Relaxed surfaces of NSF (R-3)

Miller indices refer to the conventional cell with roughly a = 10.5 Å, c = 9.9 Å. A slab's termination, or an adsorbate's site, needn't be the most stable one. Unless it was free, the lattice is the bulk crystal's, which may come from another functional.

A (0001) slab (24 F, 24 N and 24 S atoms), relaxed in r2SCAN+rVV10:
72
Lattice="10.0684 0 0 5.0342 8.7195 0 0 0 25.8316" pbc="T T F"
N 10.553 1.46 6.816
N 6.056 7.57 6.816
N 13.596 8.409 6.816
S 1.585 0.325 7.047
S 8.994 1.21 7.047
S 4.523 7.184 7.047
F 6.134 1.495 8.018
F 3.262 2.66 8.018
F 5.707 4.565 8.018
F 1.732 0.352 8.684
F 8.898 1.324 8.684
F 4.473 7.043 8.684
S 6.053 1.634 9.655
S 3.423 2.661 9.655
S 5.627 4.425 9.655
N 11.076 4.654 9.785
N 8.561 5.52 9.785
N 10.568 7.265 9.785
N 4.473 1.477 9.876
N 6.553 3.135 9.876
N 4.077 4.108 9.876
S 9.543 4.275 10.016
S 11.663 6.127 10.016
S 8.999 7.037 10.016
F 10.688 1.661 11.063
F 6.163 7.352 11.063
F 13.354 8.426 11.063
F 9.476 4.143 11.654
F 11.811 6.135 11.654
F 8.918 7.161 11.654
S 10.619 1.533 12.7
S 6.086 7.476 12.7
S 13.5 8.43 12.7
N 1.513 0.269 12.927
N 9.079 1.176 12.927
N 6.023 1.731 12.905
N 3.521 2.638 12.905
N 5.558 4.351 12.905
N 4.51 7.275 12.927
S 4.483 1.374 13.132
S 6.637 3.196 13.132
S 3.982 4.15 13.132
F 11.219 4.465 14.178
F 8.326 5.491 14.178
F 10.661 7.484 14.178
F 4.414 1.245 14.768
F 6.783 3.2 14.768
F 3.906 4.274 14.768
S 11.138 4.589 15.816
S 8.474 5.499 15.816
S 10.594 7.351 15.816
N 10.63 1.43 15.955
N 9.569 4.361 16.047
N 11.576 6.106 16.047
N 9.061 6.972 16.047
N 5.992 7.518 15.955
N 13.584 8.491 15.955
S 1.611 0.246 16.177
S 9.05 1.273 16.177
S 4.441 7.201 16.177
F 6.205 1.582 17.148
F 3.302 2.555 17.148
F 5.596 4.583 17.148
F 1.772 0.247 17.813
F 8.968 1.412 17.813
F 4.362 7.061 17.813
S 6.109 1.696 18.785
S 3.449 2.581 18.785
S 5.545 4.442 18.785
N 4.549 1.446 19.016
N 6.541 3.217 19.016
N 4.012 4.056 19.016
